Relaxed crystal structures

V4Au2C3 (P-3m1), relaxed in r2SCAN:
{"group": "P-3m1", "cell": {"a": 2.93, "c": 13.812}, "sites": [["C", "1a", 0, 0, 0], ["V", "2d", "1/3", "2/3", 0.0888], ["C", "2d", "2/3", "1/3", 0.1772], ["V", "2c", 0, 0, 0.2517], ["Au", "2d", "1/3", "2/3", 0.4123]]}

V4C3S2 (P-3m1), relaxed in r2SCAN:
{"group": "P-3m1", "cell": {"a": 2.997, "c": 13.656}, "sites": [["C", "1a", 0, 0, 0], ["V", "2d", "1/3", "2/3", 0.0894], ["C", "2d", "2/3", "1/3", 0.1731], ["V", "2c", 0, 0, 0.2544], ["S", "2d", "1/3", "2/3", 0.3693]]}

TaVHgC (P-3m1), relaxed in r2SCAN:
{"group": "P-3m1", "cell": {"a": 3.079, "c": 14.182}, "sites": [["Ta", "2d", "1/3", "2/3", 0.0874], ["C", "2c", 0, 0, 0.177], ["V", "2d", "2/3", "1/3", 0.2482], ["Hg", "2d", "1/3", "2/3", 0.4081]]}

TaVAuC (P-3m1), relaxed in r2SCAN:
{"group": "P-3m1", "cell": {"a": 3.032, "c": 13.776}, "sites": [["V", "2d", "1/3", "2/3", 0.0827], ["C", "2c", 0, 0, 0.1582], ["Ta", "2d", "2/3", "1/3", 0.2505], ["Au", "2d", "1/3", "2/3", 0.4138]]}

V4Au2C2N (P-3m1), relaxed in r2SCAN:
{"group": "P-3m1", "cell": {"a": 2.933, "c": 13.733}, "sites": [["N", "1a", 0, 0, 0], ["V", "2d", "1/3", "2/3", 0.091], ["C", "2d", "2/3", "1/3", 0.1773], ["V", "2c", 0, 0, 0.25], ["Au", "2d", "1/3", "2/3", 0.4119]]}

V2WAu2C2 (P63/mmc), relaxed in r2SCAN:
{"group": "P6_3/mmc", "cell": {"a": 3.027, "c": 22.448}, "sites": [["W", "2c", "1/3", "2/3", 0.25], ["C", "4f", "2/3", "1/3", 0.1894], ["V", "4e", 0, 0, 0.1484], ["Au", "4f", "1/3", "2/3", 0.0519]]}

TaV2Au2C2 (P63/mmc), relaxed in r2SCAN:
{"group": "P6_3/mmc", "cell": {"a": 3.058, "c": 22.498}, "sites": [["Ta", "2c", "1/3", "2/3", 0.25], ["C", "4f", "2/3", "1/3", 0.1877], ["V", "4e", 0, 0, 0.1461], ["Au", "4f", "1/3", "2/3", 0.0514]]}

TiV2Au2C2 (R-3m), relaxed in r2SCAN:
{"group": "R-3m", "cell": {"a": 3.013, "c": 33.774}, "sites": [["Ti", "3a", 0, 0, 0], ["C", "6c", 0, 0, 0.2944], ["V", "6c", 0, 0, 0.4009], ["Au", "6c", 0, 0, 0.1317]]}

V4Au2C3 (R-3m), relaxed in r2SCAN:
{"group": "R-3m", "cell": {"a": 2.916, "c": 83.707}, "sites": [["V", "6c", 0, 0, 0.68], ["C", "6c", 0, 0, 0.0261], ["V", "6c", 0, 0, 0.374], ["C", "6c", 0, 0, 0.722], ["V", "6c", 0, 0, 0.07], ["C", "6c", 0, 0, 0.418], ["V", "6c", 0, 0, 0.7638], ["Au", "6c", 0, 0, 0.4569], ["Au", "6c", 0, 0, 0.1523]]}

V4Au2C3 (P-6m2), relaxed in r2SCAN:
{"group": "P-6m2", "cell": {"a": 2.915, "c": 27.844}, "sites": [["Au", "1c", "1/3", "2/3", 0], ["V", "2g", 0, 0, 0.0818], ["C", "2h", "1/3", "2/3", 0.119], ["V", "2i", "2/3", "1/3", 0.1633], ["C", "2g", 0, 0, 0.2073], ["V", "2h", "1/3", "2/3", 0.2513], ["C", "2i", "2/3", "1/3", 0.2955], ["V", "2g", 0, 0, 0.333], ["Au", "2i", "2/3", "1/3", 0.4124], ["Au", "1d", "1/3", "2/3", 0.5]]}

V4Au2C3 (C2/m), relaxed in r2SCAN:
{"group": "C2/m", "cell": {"a": 5.077, "b": 8.778, "c": 28.073, "beta": 89.95}, "sites": [["C", "4g", 0, 0.3338, 0], ["V", "4i", 0.3585, 0, 0.0459], ["V", "8j", 0.3201, 0.3195, 0.0434], ["C", "4i", 0.6673, 0, 0.0849], ["C", "8j", 0.6669, 0.3358, 0.085], ["V", "4i", -0.0246, 0, 0.1241], ["V", "8j", 0.0132, 0.3196, 0.1268], ["C", "8j", 0.3353, 0.3337, 0.1701], ["V", "4i", 0.6915, 0, 0.2136], ["V", "8j", 0.6549, 0.3215, 0.2141], ["C", "4i", 0.0026, 0, 0.2557], ["C", "8j", -0.0003, 0.3341, 0.2558], ["V", "4i", 0.3344, 0, 0.2917], ["V", "8j", 0.3332, 0.3338, 0.2949], ["Au", "4i", 0.0016, 0, 0.3719], ["Au", "8j", -0.0007, 0.3341, 0.3719], ["Au", "4i", 0.6671, 0, 0.4575], ["Au", "8j", 0.6667, 0.3332, 0.4573]]}
